Relaxed crystal structures

La5RuTl2 (Pbam), relaxed in r2SCAN:
{"group": "Pbam", "cell": {"a": 8.306, "b": 12.595, "c": 4.891}, "sites": [["La", "2a", 0, 0, 0], ["La", "4g", 0.133, 0.3045, 0], ["La", "4h", 0.1848, 0.5703, 0.5], ["Ru", "2c", 0, 0.5, 0], ["Tl", "4h", 0.0765, 0.8305, 0.5]]}

LaRuH6 (P2/c), relaxed in r2SCAN:
{"group": "P2/c", "cell": {"a": 4.591, "b": 6.501, "c": 5.026, "beta": 96.86}, "sites": [["La", "2e", 0, 0.2492, 0.25], ["Ru", "2f", 0.5, 0.7977, 0.25], ["H", "4g", 0.2135, 0.0457, 0.6378], ["H", "4g", 0.2333, 0.3794, 0.6897], ["H", "4g", 0.4637, 0.2975, 0.0456]]}

LaRhH6 (R-3m), no spin, relaxed in r2SCAN:
{"group": "R-3m", "cell": {"a": 6.503, "c": 6.276}, "sites": [["La", "3a", 0, 0, 0], ["Rh", "3b", 0, 0, 0.5], ["H", "18h", 0.1163, 0.8837, 0.6604]]}

RuTl3H6 (R-3m), relaxed in r2SCAN:
{"group": "R-3m", "cell": {"a": 5.22, "c": 18.192}, "sites": [["Ru", "3a", 0, 0, 0], ["Tl", "3b", 0, 0, 0.5], ["Tl", "6c", 0, 0, 0.2687], ["H", "18h", 0.153, 0.847, 0.0551]]}

RhTl3H6 (R-3m), no spin, relaxed in r2SCAN:
{"group": "R-3m", "cell": {"a": 5.277, "c": 17.966}, "sites": [["Rh", "3a", 0, 0, 0], ["Tl", "3b", 0, 0, 0.5], ["Tl", "6c", 0, 0, 0.261], ["H", "18h", 0.1485, 0.8515, 0.0534]]}

La4Co4Tl (Cmc21), relaxed in r2SCAN:
{"group": "Cmc2_1", "cell": {"a": 4.698, "b": 22.392, "c": 8.206}, "sites": [["Co", "4a", 0, 0.2498, 0], ["Co", "8b", 0.2501, 0.2258, 0.2515], ["Co", "4a", 0, 0.1382, 0.1356], ["La", "4a", 0, 0.6709, 0.9235], ["La", "4a", 0, 0.1703, 0.5642], ["La", "4a", 0, 0.5938, 0.285], ["La", "4a", 0, 0.0264, 0.9564], ["Tl", "4a", 0, 0.5537, 0.6672]]}

LaCo4Ru (P-6m2), relaxed in r2SCAN:
{"group": "P-6m2", "cell": {"a": 5.187, "c": 3.986}, "sites": [["La", "1a", 0, 0, 0], ["Ru", "1c", "1/3", "2/3", 0], ["Co", "1e", "2/3", "1/3", 0], ["Co", "3k", 0.5047, 0.4953, 0.5]]}

La3Co8Tl2 (P-3m1), relaxed in r2SCAN:
{"group": "P-3m1", "cell": {"a": 4.883, "c": 12.22}, "sites": [["La", "1a", 0, 0, 0], ["La", "2c", 0, 0, 0.3157], ["Co", "2d", "1/3", "2/3", -0.0084], ["Co", "6i", 0.4972, 0.5028, 0.1676], ["Tl", "2d", "1/3", "2/3", 0.4601]]}

V6RuTl (Pm-3), relaxed in r2SCAN:
{"group": "Pm-3", "cell": {"a": 4.849}, "sites": [["Ru", "1a", 0, 0, 0], ["Tl", "1b", 0.5, 0.5, 0.5], ["V", "6f", 0.2356, 0, 0.5]]}

La3FeTl (P63/mmc), relaxed in r2SCAN:
{"group": "P6_3/mmc", "cell": {"a": 7.815, "c": 5.5}, "sites": [["La", "6h", 0.8177, 0.6354, 0.25], ["Fe", "2a", 0, 0, 0], ["Tl", "2c", "1/3", "2/3", 0.25]]}

LaCo4Ru (Cmmm), relaxed in r2SCAN:
{"group": "Cmmm", "cell": {"a": 4.975, "b": 9.42, "c": 3.92}, "sites": [["La", "2a", 0, 0, 0], ["Co", "4i", 0, 0.3108, 0], ["Co", "4f", 0.25, 0.25, 0.5], ["Ru", "2c", 0.5, 0, 0.5]]}

LaCo4Ru (Cmmm), relaxed in PBEsol:
{"group": "Cmmm", "cell": {"a": 4.86, "b": 8.99, "c": 3.955}, "sites": [["La", "2a", 0, 0, 0], ["Co", "4i", 0, 0.3121, 0], ["Co", "4f", 0.25, 0.25, 0.5], ["Ru", "2c", 0.5, 0, 0.5]]}
